Relaxed structures from a DFT study of one Ne atom in amorphous TiO2

They can include metastable forms, forms that only their symmetry keeps from distorting, and reference structures, such as a clean host or a free molecule. Many lattices were held, and may come from another functional. Learned potentials proposed many of the starting structures, and made any amorphous part.

A cell of the film with one added Ne (1 Ne, 72 O and 36 Ti atoms), relaxed in r2SCAN+rVV10:
109
Lattice="10.6624 0.0997 0.0212 0.0999 10.5433 0.1123 0.0217 0.1179 11.0755" pbc="T T T"
O 4.381 5.949 0.104
Ti 7.001 3.583 0.203
O 7.486 5.646 0.328
O 0.274 9.065 0.335
O 3.147 9.169 0.482
Ti 9.114 6.432 0.589
Ti 5.042 8.796 0.87
O 9.698 1.141 1.036
O 10.284 5.099 1.017
Ti 9.805 2.935 1.118
Ti 9.376 9.924 1.293
O 5.629 3.894 1.553
Ti 1.62 8.596 1.56
Ne 3.41 2.509 1.747
Ti 1.389 4.969 1.709
O 9.072 7.888 1.727
O 1.509 6.842 1.789
O 0.839 3.054 1.942
O 8.103 3.469 1.891
Ti 4.736 5.574 1.939
O 5.975 9.821 1.98
O 4.468 7.501 2.266
O 3.29 4.966 2.753
O 0.278 9.189 2.849
O 2.67 9.347 2.977
O 8.607 10.01 3.057
Ti 6.628 3.419 3.156
O 4.255 0.856 3.374
O 6.934 1.634 3.404
O 6.098 5.511 3.374
O 9.072 6.12 3.535
O 9.706 2.141 3.579
O 0.788 4.798 3.554
Ti 9.367 8.129 3.577
Ti 5.952 10.611 3.606
O 1.705 1.276 3.685
Ti 0.657 2.853 3.864
Ti 3.735 8.107 3.956
O 4.822 3.244 4.292
Ti 1.312 10.061 4.331
Ti 8.704 0.792 4.386
O 7.695 7.913 4.356
O 5.182 8.984 4.467
O 7.601 3.966 4.65
Ti 7.442 5.983 4.618
Ti 3.442 1.661 4.769
Ti 3.79 4.582 4.897
Ti 10.356 5.628 4.909
O 3.851 6.534 4.944
O 10.566 7.536 4.965
O 10.26 10.363 5.109
O 2.424 3.324 5.16
O 2.201 8.621 5.199
O 7.149 10.335 5.171
O 10.461 3.679 5.517
O 2.127 0.563 5.881
O 4.73 0.995 5.902
Ti 6.746 8.657 5.872
O 8.792 5.578 6.026
O 6.324 6.722 5.98
O 1.201 5.613 6.127
O 8.477 1.631 6.162
Ti 8.458 3.602 6.34
Ti 1.29 7.535 6.509
O 4.487 4.742 6.646
Ti 4.607 6.868 6.942
O 8.306 8.856 6.905
O 5.227 8.75 7.028
Ti 0.974 4.042 7.234
O 7.044 3.793 7.334
O 2.862 7.117 7.323
Ti 5.054 0.26 7.483
Ti 8.649 0.21 7.631
Ti 1.504 0.403 7.593
O 1.162 9.16 7.592
O 10.575 7.238 7.832
O 10.361 1.099 7.869
O 9.827 3.796 7.898
O 1.789 2.488 8.001
Ti 5.338 3.741 8.172
O 5.231 1.993 8.32
Ti 8.932 7.736 8.324
O 6.869 10.434 8.291
O 3.493 10.584 8.316
O 1.494 4.915 8.683
O 7.417 6.787 8.715
O 4.763 6.476 8.764
O 9.502 9.446 8.928
O 8.292 1.402 9.093
Ti 9.804 2.518 9.205
O 3.738 4.154 9.175
Ti 0.63 8.597 9.501
O 6.208 4.418 9.745
O 1.506 10.341 9.674
Ti 2.203 3.219 9.796
Ti 3.097 5.915 9.777
O 1.965 7.412 9.885
Ti 6.253 6.398 10.012
Ti 6.818 0.514 10.096
O 9.712 7.323 10.163
Ti 3.282 10.636 10.216
O 0.46 2.689 10.411
O 5.17 10.273 10.415
O 3.078 1.805 10.521
O 8.79 3.423 10.575
O 6.205 7.945 11.005
O 6.533 1.98 11.074
O 2.222 4.709 11.125
O 8.034 10.047 11.18

A cell of the film with one added Ne (1 Ne, 72 O and 36 Ti atoms), relaxed in r2SCAN+rVV10:
109
Lattice="10.6624 0.0997 0.0212 0.0999 10.5433 0.1123 0.0217 0.1179 11.0755" pbc="T T T"
O 2.211 4.586 0.06
O 4.382 5.943 0.106
O 8.011 9.896 0.129
Ti 6.988 3.577 0.175
O 7.499 5.624 0.329
O 0.293 9.071 0.344
O 3.19 9.148 0.486
Ti 9.122 6.423 0.586
Ti 5.072 8.816 0.944
O 9.667 1.144 1.032
O 10.287 5.09 1.018
Ti 9.795 2.935 1.122
Ne 1.654 0.723 1.244
Ti 9.389 9.915 1.301
O 5.602 3.855 1.54
Ti 1.652 8.587 1.562
Ti 1.397 4.953 1.717
O 9.09 7.877 1.728
O 1.527 6.837 1.798
O 8.083 3.458 1.885
Ti 4.727 5.547 1.929
O 0.839 3.056 1.957
O 5.928 9.866 2.103
O 4.464 7.477 2.288
O 3.284 4.922 2.754
O 0.294 9.17 2.861
O 2.677 9.343 2.995
Ti 6.624 3.419 3.141
O 8.65 10.005 3.059
O 4.147 1.042 3.203
O 6.11 5.496 3.341
O 6.906 1.627 3.427
O 9.074 6.109 3.538
Ti 5.69 0.166 3.6
O 9.672 2.148 3.572
O 0.78 4.802 3.564
Ti 9.374 8.113 3.576
O 1.639 1.272 3.749
Ti 0.614 2.857 3.878
Ti 3.723 8.095 3.96
O 4.822 3.272 4.332
O 7.693 7.904 4.344
Ti 8.663 0.777 4.364
Ti 1.274 10.032 4.363
O 5.149 8.991 4.477
Ti 7.439 5.97 4.611
Ti 3.398 1.683 4.71
O 7.587 3.96 4.655
Ti 3.762 4.589 4.893
Ti 10.356 5.632 4.922
O 3.836 6.53 4.952
O 10.559 7.534 4.976
O 10.242 10.364 5.129
O 2.407 3.327 5.169
O 2.183 8.611 5.221
O 7.157 10.325 5.168
O 10.449 3.679 5.53
O 4.775 0.838 5.639
O 2.164 0.56 5.91
Ti 6.76 8.647 5.853
O 8.786 5.579 6.026
O 6.321 6.713 5.97
O 1.208 5.605 6.136
O 8.468 1.635 6.17
Ti 8.46 3.604 6.343
Ti 1.291 7.525 6.535
O 4.478 4.782 6.653
Ti 4.609 6.894 6.949
O 8.289 8.874 6.925
O 5.234 8.75 7.012
Ti 0.981 4.041 7.256
Ti 5.059 0.293 7.354
O 7.066 3.827 7.358
O 2.861 7.107 7.354
Ti 8.669 0.228 7.611
Ti 1.547 0.403 7.609
O 1.184 9.16 7.622
O 10.563 7.235 7.823
O 10.385 1.089 7.859
O 9.841 3.785 7.913
O 5.114 2.071 8.024
O 1.803 2.487 8.024
Ti 5.325 3.809 8.112
Ti 8.933 7.751 8.343
O 6.821 10.511 8.261
O 3.564 10.576 8.321
O 1.5 4.918 8.699
O 7.401 6.838 8.748
O 4.772 6.493 8.773
O 9.511 9.453 8.934
O 8.329 1.373 9.097
Ti 9.837 2.501 9.216
O 3.745 4.174 9.177
Ti 0.644 8.617 9.518
O 6.205 4.436 9.743
O 1.567 10.352 9.692
Ti 2.241 3.211 9.818
Ti 3.097 5.924 9.769
O 1.956 7.414 9.903
Ti 6.247 6.411 10.047
Ti 6.847 0.478 10.092
O 9.723 7.324 10.168
Ti 3.347 10.641 10.226
O 0.489 2.668 10.428
O 3.191 1.832 10.514
O 5.214 10.259 10.47
O 8.798 3.408 10.572
O 6.527 1.977 10.996
O 6.223 7.923 11.103

A cell of the film with one added Ne (1 Ne, 72 O and 36 Ti atoms), relaxed in r2SCAN+rVV10:
109
Lattice="10.6624 0.0997 0.0212 0.0999 10.5433 0.1123 0.0217 0.1179 11.0755" pbc="T T T"
O 8.062 9.877 0.121
Ti 7.041 3.554 0.172
O 7.521 5.645 0.323
O 0.329 9.109 0.371
Ti 9.154 6.436 0.579
O 3.186 9.252 0.558
Ti 5.09 8.846 0.939
O 10.301 5.088 1
O 9.703 1.142 1.053
Ti 9.837 2.934 1.083
Ti 9.416 9.922 1.33
O 5.626 3.859 1.499
Ti 1.667 8.599 1.595
Ti 1.425 4.968 1.687
O 9.121 7.881 1.728
Ti 4.73 5.555 1.783
O 1.527 6.846 1.81
O 0.872 3.032 1.931
O 8.12 3.446 1.87
O 6.02 9.811 2.11
O 4.46 7.476 2.252
O 3.308 4.942 2.677
O 0.307 9.171 2.882
Ti 6.626 3.409 3.111
O 2.68 9.319 3.057
O 8.669 10.001 3.082
O 4.185 0.963 3.162
O 6.139 5.508 3.276
O 6.938 1.614 3.422
O 0.801 4.774 3.538
O 9.113 6.103 3.508
Ti 5.746 0.137 3.585
O 9.695 2.129 3.606
Ti 9.408 8.102 3.59
O 1.643 1.198 3.703
Ti 0.654 2.826 3.846
Ti 3.75 8.069 3.942
O 4.834 3.239 4.207
Ti 8.682 0.775 4.379
O 7.73 7.893 4.36
Ti 1.286 9.994 4.427
Ti 7.471 5.944 4.527
O 5.175 8.965 4.455
Ti 3.408 1.626 4.642
O 7.593 3.949 4.622
Ti 3.771 4.543 4.789
Ti 10.409 5.627 4.905
O 3.833 6.504 4.967
O 10.607 7.512 4.97
O 2.428 3.265 5.052
O 7.159 10.308 5.189
O 10.247 10.337 5.17
O 2.228 8.545 5.288
O 10.503 3.657 5.533
O 4.782 0.868 5.632
O 2.172 0.512 5.894
O 6.365 6.645 5.939
Ti 6.763 8.625 5.86
O 8.835 5.552 5.979
O 1.286 5.557 6.11
O 8.466 1.632 6.177
Ti 8.48 3.621 6.316
O 4.49 4.678 6.525
Ti 1.381 7.449 6.597
Ti 4.677 6.812 6.822
O 8.29 8.861 6.935
O 5.205 8.619 6.96
Ti 0.973 3.989 7.233
O 7.101 3.912 7.329
Ti 5.096 0.466 7.381
Ti 8.685 0.2 7.589
Ti 1.587 0.386 7.621
O 2.888 6.888 7.573
O 10.569 7.197 7.744
O 1.318 9.1 7.692
O 10.412 1.054 7.827
O 9.849 3.771 7.9
O 5.244 2.158 8.031
O 1.784 2.492 8.01
Ti 5.364 3.938 8.097
O 3.504 0.218 8.245
Ti 8.972 7.74 8.338
O 6.799 10.465 8.273
O 4.948 6.201 8.58
O 1.494 4.923 8.695
O 7.455 6.836 8.763
O 9.566 9.447 8.903
O 8.34 1.35 9.068
O 3.734 4.114 9.132
Ti 9.856 2.467 9.181
Ne 4.127 8.474 9.275
Ti 3.064 5.95 9.433
Ti 0.68 8.634 9.575
O 1.603 10.388 9.713
O 6.257 4.4 9.755
Ti 2.235 3.263 9.893
Ti 6.275 6.38 10.043
O 1.916 7.385 9.965
Ti 6.885 0.459 10.104
Ti 3.249 0.196 10.186
O 9.768 7.343 10.161
O 0.483 2.641 10.409
O 8.83 3.399 10.538
O 5.222 10.358 10.554
O 3.125 1.883 10.689
O 6.611 1.949 11.034
O 4.423 6.057 11.049
O 6.187 7.944 11.039
O 2.224 4.715 11.111

A cell of the film with one added Ne (1 Ne, 72 O and 36 Ti atoms), relaxed in r2SCAN+rVV10:
109
Lattice="10.6624 0.0997 0.0212 0.0999 10.5433 0.1123 0.0217 0.1179 11.0755" pbc="T T T"
Ti 6.994 3.594 0.124
O 7.992 9.929 0.122
O 7.535 5.643 0.271
O 6.183 7.768 0.279
O 0.294 9.135 0.381
Ti 9.129 6.463 0.592
O 3.134 9.249 0.558
O 9.686 1.151 1.018
Ti 9.806 2.947 1.039
O 10.254 5.094 0.985
Ti 5.033 8.876 1.007
Ti 9.367 9.939 1.306
O 5.596 3.906 1.483
Ti 1.621 8.62 1.612
Ti 1.405 4.98 1.651
O 9.079 7.914 1.74
O 8.061 3.46 1.828
Ti 4.673 5.604 1.837
O 1.46 6.864 1.785
O 0.845 3.054 1.885
O 5.907 9.92 2.147
O 4.349 7.509 2.318
O 3.244 4.957 2.681
O 0.268 9.184 2.902
Ti 6.603 3.459 3.075
O 2.636 9.388 3.068
O 8.624 10.031 3.062
O 4.104 1.076 3.212
O 6.097 5.534 3.301
O 6.87 1.663 3.427
O 9.629 2.161 3.522
O 0.755 4.795 3.514
O 9.047 6.13 3.515
Ti 5.65 0.216 3.639
Ti 9.356 8.133 3.592
O 1.606 1.291 3.758
Ti 0.568 2.849 3.791
Ti 3.684 8.12 3.995
Ti 8.63 0.797 4.334
O 4.754 3.313 4.282
O 7.665 7.921 4.354
Ti 1.254 10.036 4.425
O 5.125 9.009 4.485
O 7.552 3.974 4.617
Ti 7.417 5.974 4.572
Ti 3.361 1.701 4.721
Ti 3.729 4.609 4.911
Ti 10.356 5.636 4.883
O 3.809 6.553 5.013
O 10.53 7.531 4.982
O 10.206 10.386 5.142
O 7.131 10.344 5.176
O 2.387 3.34 5.295
O 2.141 8.572 5.282
O 10.453 3.669 5.465
O 4.755 0.873 5.629
O 2.163 0.52 5.901
Ti 6.74 8.663 5.853
O 8.787 5.557 5.992
O 6.324 6.712 5.998
O 8.449 1.645 6.143
O 1.214 5.589 6.087
Ti 8.458 3.615 6.295
O 4.496 4.762 6.631
Ti 1.263 7.463 6.596
Ti 4.618 6.919 6.917
O 8.294 8.905 6.899
O 5.166 8.737 6.986
Ti 1.057 3.913 7.104
O 7.094 3.833 7.347
Ti 5.037 0.347 7.362
Ti 8.653 0.24 7.538
O 2.814 6.94 7.534
Ti 1.563 0.375 7.625
O 1.245 9.116 7.691
O 10.395 1.036 7.796
O 9.929 3.648 7.796
O 10.495 7.239 7.776
O 5.133 2.092 8.025
O 1.836 2.432 8.018
Ti 5.342 3.845 8.111
O 6.784 10.495 8.231
Ti 8.883 7.835 8.384
O 3.57 10.601 8.362
O 1.53 4.874 8.581
O 4.799 6.473 8.72
Ne 8.816 5.385 8.887
O 7.222 7.282 8.902
O 9.512 9.489 8.919
O 8.32 1.355 9.035
Ti 9.865 2.44 9.153
O 3.772 4.159 9.176
Ti 3.004 5.997 9.443
Ti 0.632 8.66 9.569
O 6.247 4.522 9.7
O 1.546 10.41 9.716
Ti 2.249 3.262 9.83
O 1.92 7.446 9.945
Ti 6.826 0.48 10.058
Ti 6.173 6.483 10.133
Ti 3.219 0.149 10.166
O 9.751 7.407 10.193
O 0.472 2.683 10.383
O 8.789 3.365 10.508
O 5.2 10.239 10.495
O 3.126 1.86 10.617
O 6.484 2.01 10.902
O 2.163 4.763 11.049
O 4.37 6.102 11.113

A cell of the film with one added Ne (1 Ne, 72 O and 36 Ti atoms), relaxed in r2SCAN+rVV10:
109
Lattice="10.7919 -0.0655 -0.2693 -0.0672 10.9667 -0.2822 -0.2748 -0.2858 10.7165" pbc="T T T"
O 9.613 9.534 -0.28
O 10.646 1.475 -0.205
O 6.999 10.346 -0.105
O 8.347 5.27 -0.009
O 1.115 6.588 0.026
Ti 3.152 10.045 -0.023
Ti 7.224 3.365 0.131
O 1.511 10.65 0.05
Ti 6.543 6.633 0.215
O 2.682 2.606 0.414
Ti 4.182 3.674 0.425
O 5.927 4.857 0.418
Ti 10.624 10.778 0.515
O 4.213 0.561 0.732
Ti 0.992 2.912 0.829
O 6.721 1.648 0.946
O 5.458 7.809 1.017
O 3.19 6.553 1.281
O 10.288 6.012 1.422
O 9.18 0.674 1.733
O 8.173 3.478 1.75
O 3.239 9.331 1.685
O 7.666 6.897 1.813
Ti 7.387 0.043 2.001
O 1.692 4.418 1.957
Ti 8.731 5.301 2.025
Ti 1.495 6.329 1.989
O 4.587 3.615 2.244
O 0.454 2.35 2.543
Ti 4.94 8.69 2.531
O 0.418 10.163 2.465
O 5.803 10.217 2.458
O 8.28 9.58 2.915
Ti 9.193 2.198 2.984
O 1.461 7.812 3.065
O 9.911 4.05 3.171
O 7.428 1.397 3.314
Ti 2.182 9.62 3.315
Ti 7.851 7.725 3.638
Ti 1.128 3.877 3.675
Ti 9.994 9.938 3.673
O 5.937 7.656 3.845
O 8.376 5.841 3.878
O 9.851 8.022 3.865
Ti 4.514 3.85 3.978
O 1.014 5.694 3.973
O 2.872 0.314 4.138
O 10.106 0.917 4.134
O 3.932 5.666 4.106
O 3.706 8.687 4.066
O 2.717 3.167 4.457
O 4.98 2.05 4.669
O 1.012 9.482 4.831
O 8.645 2.731 4.877
O 6.125 4.326 4.874
Ti 0.674 7.407 4.898
Ti 9.452 4.657 4.989
Ti 6.795 1.711 5.069
Ti 4.204 7.106 5.076
Ti 3.114 1.49 5.417
O 0.289 3.581 5.539
O 7.878 8.215 5.469
O 10.277 6.219 5.712
O 2.42 7.198 5.702
O 9.666 10.274 5.685
O 7.045 0.093 5.801
Ti 10.438 1.883 5.755
O 1.347 1.11 6.253
Ti 8.008 9.755 6.437
O 8.434 4.734 6.484
Ti 6.554 4.633 6.611
O 4.85 5.879 6.655
O 4.188 0.783 6.778
O 6.612 2.615 6.758
O 4.333 8.234 6.934
Ti 0.732 10.284 6.86
Ti 9.022 6.756 7.098
O 0.588 8.295 7.053
O 3.647 3.258 7.254
O 7.118 6.432 7.284
O 2.552 9.858 7.348
O 9.706 2.17 7.368
Ti 2.299 7.936 7.526
Ti 4.546 10.137 7.513
O 6.382 9.18 7.711
O 8.839 8.461 7.784
Ti 5.192 2.295 7.9
Ti 5.725 7.366 8.012
Ti 3.88 4.9 8.055
O 2.434 6.103 8.114
O 5.701 4.168 8.309
O 8.292 -0.152 8.517
O 0.093 0.046 8.515
O 5.742 0.612 8.543
O 9.726 6.041 8.538
Ne 2.365 1.451 8.785
Ti 9.376 1.25 8.877
O 4.766 6.474 9.311
Ti 7.878 9.181 9.339
O 4.313 9.82 9.272
O 7.98 2.39 9.585
O 7.044 7.517 9.623
O 2.482 8.158 9.55
O 3.195 4.548 9.89
O 4.993 2.384 9.978
Ti 9.904 5.318 10.192
Ti 2.603 6.415 10.193
Ti 5.397 0.416 10.422
O -0.168 3.776 10.376

A cell of the film with one added Ne (1 Ne, 72 O and 36 Ti atoms), relaxed in r2SCAN+rVV10:
109
Lattice="10.7919 -0.0655 -0.2693 -0.0672 10.9667 -0.2822 -0.2748 -0.2858 10.7165" pbc="T T T"
O 10.634 1.458 -0.21
O 9.516 9.586 -0.212
O 6.963 10.337 -0.107
O 8.359 5.26 -0.012
O 1.166 6.512 0.017
Ti 3.151 10.047 -0.03
Ti 7.225 3.35 0.136
O 1.496 10.618 0.058
O 2.65 2.564 0.24
Ti 6.56 6.601 0.206
Ti 4.152 3.621 0.397
O 5.935 4.832 0.416
Ti 10.609 10.788 0.535
O 4.206 0.569 0.737
Ti 0.997 2.89 0.79
O 6.721 1.64 0.945
O 5.476 7.785 1.004
O 3.216 6.558 1.308
O 10.31 5.995 1.407
O 9.169 0.682 1.744
O 3.251 9.322 1.673
O 8.174 3.47 1.753
O 7.682 6.885 1.804
O 1.733 4.376 1.928
Ti 7.38 0.031 2.001
Ti 8.748 5.29 2.013
Ti 1.517 6.301 1.99
O 4.555 3.546 2.209
O 0.467 2.326 2.518
Ti 4.945 8.664 2.514
O 0.419 10.153 2.466
O 5.807 10.194 2.459
O 8.286 9.569 2.917
Ti 9.193 2.186 2.982
O 1.462 7.795 3.057
O 9.926 4.03 3.159
O 7.421 1.386 3.312
Ti 2.195 9.593 3.304
Ti 1.138 3.853 3.649
Ti 7.866 7.713 3.627
Ti 10.006 9.924 3.674
O 5.944 7.629 3.835
Ti 4.515 3.811 3.946
O 8.39 5.825 3.864
O 9.863 8.005 3.858
O 1.03 5.666 3.954
O 3.715 8.657 4.048
O 2.881 0.292 4.139
O 10.113 0.903 4.134
O 3.947 5.633 4.064
O 2.725 3.148 4.45
O 4.979 2.025 4.664
O 6.12 4.3 4.846
O 1.025 9.477 4.817
O 8.65 2.716 4.871
Ti 0.684 7.404 4.91
Ti 9.464 4.642 4.975
Ti 4.234 7.062 5.044
Ti 6.799 1.686 5.07
Ti 3.118 1.472 5.411
O 0.299 3.563 5.526
O 7.889 8.189 5.462
O 10.278 6.201 5.706
O 2.45 7.162 5.678
O 9.678 10.253 5.687
O 7.052 0.071 5.8
Ti 10.442 1.873 5.75
O 1.357 1.097 6.255
Ti 8.028 9.732 6.433
O 8.423 4.724 6.456
Ti 6.544 4.609 6.586
O 4.835 5.849 6.63
O 6.607 2.601 6.745
O 4.188 0.771 6.785
O 4.338 8.221 6.927
Ti 0.765 10.288 6.853
O 0.628 8.271 6.966
Ti 9 6.728 7.082
O 3.612 3.218 7.294
O 7.1 6.409 7.266
O 9.695 2.158 7.356
O 2.563 9.847 7.365
Ti 2.337 7.907 7.488
Ti 4.557 10.13 7.512
O 6.378 9.168 7.716
O 8.821 8.431 7.78
Ti 5.185 2.276 7.896
Ti 3.871 4.878 8.046
Ti 5.727 7.35 8.007
O 2.437 6.096 8.109
O 5.691 4.152 8.285
O 8.307 -0.172 8.505
O 0.125 0.053 8.508
O 5.761 0.602 8.535
O 9.698 5.993 8.521
Ti 9.373 1.242 8.869
O 4.779 6.444 9.302
Ti 7.841 9.183 9.341
O 4.316 9.839 9.272
Ne 0.13 8.286 9.456
O 7.981 2.374 9.582
O 7.042 7.501 9.612
O 2.58 8.137 9.559
O 3.217 4.546 9.892
O 5 2.371 9.96
Ti 9.924 5.296 10.179
Ti 2.666 6.41 10.215
Ti 5.386 0.415 10.418
O -0.185 3.741 10.354

A cell of the film with one added Ne (1 Ne, 72 O and 36 Ti atoms), relaxed in r2SCAN+rVV10:
109
Lattice="10.7919 -0.0655 -0.2693 -0.0672 10.9667 -0.2822 -0.2748 -0.2858 10.7165" pbc="T T T"
O 9.614 9.545 -0.266
O 10.614 1.495 -0.198
O 6.999 10.367 -0.098
O 8.321 5.319 0.003
O 1.112 6.59 0.025
Ti 3.145 10.091 -0.015
Ti 7.2 3.39 0.142
O 1.501 10.689 0.068
O 2.627 2.62 0.235
Ti 6.535 6.642 0.209
Ti 4.135 3.664 0.409
O 5.91 4.875 0.432
Ti 10.613 10.8 0.526
O 4.205 0.612 0.735
Ti 0.97 2.924 0.803
O 6.718 1.671 0.949
O 5.456 7.824 1.019
O 3.179 6.604 1.296
O 10.277 6.053 1.432
O 9.169 0.7 1.736
O 3.237 9.37 1.688
O 8.152 3.512 1.759
O 7.655 6.926 1.83
O 1.711 4.419 1.936
Ti 7.383 0.055 2.009
Ti 8.721 5.331 2.038
Ti 1.491 6.342 1.995
O 4.53 3.597 2.224
O 0.461 2.361 2.535
Ti 4.932 8.704 2.528
O 0.411 10.185 2.477
O 5.799 10.229 2.462
O 8.282 9.602 2.921
Ti 9.178 2.224 2.975
O 1.452 7.831 3.066
O 9.912 4.071 3.156
O 7.415 1.417 3.312
Ti 2.178 9.638 3.323
Ti 7.847 7.752 3.638
Ti 1.128 3.881 3.658
Ti 9.999 9.953 3.692
O 8.38 5.866 3.888
O 5.932 7.677 3.857
O 9.85 8.043 3.881
Ti 4.505 3.861 3.964
O 1.02 5.702 3.961
O 10.091 0.938 4.127
O 3.934 5.679 4.102
O 3.698 8.697 4.063
O 2.874 0.33 4.155
O 2.716 3.188 4.466
O 4.973 2.071 4.671
O 1.016 9.501 4.84
O 8.629 2.76 4.859
O 6.116 4.344 4.864
Ti 0.682 7.423 4.899
Ti 9.46 4.672 4.986
Ti 6.793 1.737 5.071
Ti 4.207 7.12 5.076
Ti 3.114 1.511 5.427
O 0.278 3.58 5.514
O 7.878 8.257 5.471
Ti 10.421 1.882 5.746
O 10.293 6.233 5.717
O 2.42 7.217 5.708
O 9.681 10.316 5.703
O 7.052 0.123 5.808
O 1.347 1.142 6.266
Ti 8.014 9.784 6.446
O 8.438 4.754 6.478
Ti 6.557 4.656 6.601
O 4.853 5.903 6.654
O 4.187 0.817 6.799
O 6.606 2.645 6.753
O 4.339 8.266 6.936
Ti 0.745 10.331 6.886
Ti 9.032 6.78 7.098
O 0.597 8.331 7.07
O 9.632 2.164 7.333
O 3.647 3.276 7.305
O 7.126 6.46 7.27
O 2.562 9.898 7.369
Ti 2.306 7.973 7.533
Ti 4.552 10.167 7.527
O 6.39 9.207 7.722
O 8.846 8.484 7.788
Ti 5.196 2.324 7.913
Ti 5.738 7.395 8.005
Ne 1.072 3.744 8.139
Ti 3.899 4.935 8.076
O 2.459 6.152 8.125
O 5.717 4.202 8.311
O 8.303 -0.133 8.533
O 0.125 0.123 8.531
O 9.724 6.055 8.539
O 5.753 0.636 8.551
Ti 9.35 1.289 8.878
O 4.789 6.502 9.313
O 4.318 9.848 9.288
Ti 7.88 9.196 9.351
O 7.96 2.427 9.587
O 7.055 7.535 9.624
O 2.475 8.199 9.565
O 3.209 4.603 9.908
O 4.995 2.41 9.977
Ti 9.875 5.361 10.21
Ti 2.595 6.457 10.205
Ti 5.397 0.44 10.428
O -0.254 3.797 10.431

A cell of the film with one added Ne (1 Ne, 72 O and 36 Ti atoms), relaxed in r2SCAN+rVV10:
109
Lattice="10.4854 0.1051 0.0141 0.1136 10.9797 0.2415 0.0164 0.2388 10.7109" pbc="T T T"
Ti 5.444 0.357 0.203
O 10.304 3.55 0.173
O 5.891 7.726 0.258
O 4.682 3.181 0.648
O 0.302 7.074 0.607
Ne 8.011 5.757 0.692
Ti 2.467 10.559 0.837
O 3.681 0.899 0.948
O 2.312 4.022 0.858
Ti 7.346 8.96 0.956
Ti 3.919 4.969 1.156
O 3.52 6.739 1.212
O 6.532 1.263 1.314
Ti 9.91 10.901 1.364
Ti 4.587 8.153 1.645
O 9.544 1.559 1.683
Ti 6.584 3.237 1.84
O 5.688 9.83 1.762
O 8.213 10.357 1.943
O 10.539 5.238 2.006
Ti 9.907 3.357 2.096
O 2.968 9.181 2.106
O 8.159 7.706 2.157
O 5.539 4.821 2.28
Ti 10.121 7.093 2.437
O 1.282 11.03 2.442
O 8.197 3.739 2.533
O 10.402 9.063 2.514
O 5.525 7.387 2.996
Ti 6.861 0.269 3.053
O 0.718 2.697 3.259
O 3.159 4.97 3.293
O 6.226 2.214 3.397
O 1.324 7.168 3.499
Ti 1.452 9.219 3.458
Ti 1.898 1.382 3.682
O 3.505 2.14 3.714
Ti 4.963 5.664 3.884
O 9.098 6.378 3.869
Ti 7.407 7.539 3.917
O 7.02 9.352 4.111
O 8.219 0.632 4.162
O 5.348 0.192 4.428
Ti 2.123 5.821 4.503
O 2.439 10.539 4.549
Ti 5.004 2.142 4.78
O 6.528 6.078 4.831
O 0.473 4.945 4.946
O 3.755 6.752 4.854
O 5.122 4.118 5.14
O 0.586 9.114 5.19
O 1.48 1.51 5.523
O 8.383 7.8 5.563
Ti 9.432 6.104 5.729
O 9.426 2.617 5.796
Ti 6.153 9.861 5.783
O 6.742 1.892 5.92
O 5.246 8.408 5.931
Ti 8.489 1.094 5.961
Ti 0.509 3.381 6.147
O 2.358 3.69 6.343
Ti 1.596 10.614 6.251
Ti 9.58 9.047 6.399
Ti 6.149 4.947 6.493
O 4.336 1.864 6.585
O 2.265 6.358 6.627
O 7.868 10.012 6.596
O 10.229 10.977 6.575
O 8.033 5.23 6.656
Ti 3.792 7.499 6.706
O 10.286 7.314 6.819
O 2.833 9.131 6.84
O 10.347 4.916 7.28
O 5.121 6.14 7.327
Ti 2.699 2.3 7.448
O 2.427 0.303 7.628
Ti 6.034 1.58 7.637
O 5.415 10.614 7.655
O 6.062 3.557 7.799
O 7.727 0.833 7.91
O 0.782 2.413 7.95
Ti 1.073 6.261 8.043
O 9.606 9.269 8.296
Ti 3.826 9.947 8.357
Ti 8.699 4.968 8.492
O 4.256 8.073 8.545
O 6.958 8.306 8.515
Ti 7.856 9.901 8.743
O 8.868 3.261 8.805
O 1.342 7.931 8.831
O 3.345 3.045 9.005
O 6.992 5.589 9.043
Ti 5.793 7.094 9.211
O 1.844 5.418 9.436
O 9.864 6.081 9.43
O 5.542 1.803 9.481
Ti 10.289 2.297 9.577
Ti 5.745 3.944 9.695
Ti 0.118 8.614 9.928
O 9.497 0.775 10.031
O 4.785 5.552 10.164
O 3.761 10.242 10.21
O 6.758 10.445 10.21
O 1.523 1.565 10.525
O 8.75 9.078 10.482
Ti 2.976 2.714 10.751
O 7.117 3.714 10.777
Ti 0.627 5.411 10.816
O 0.921 9.979 10.823
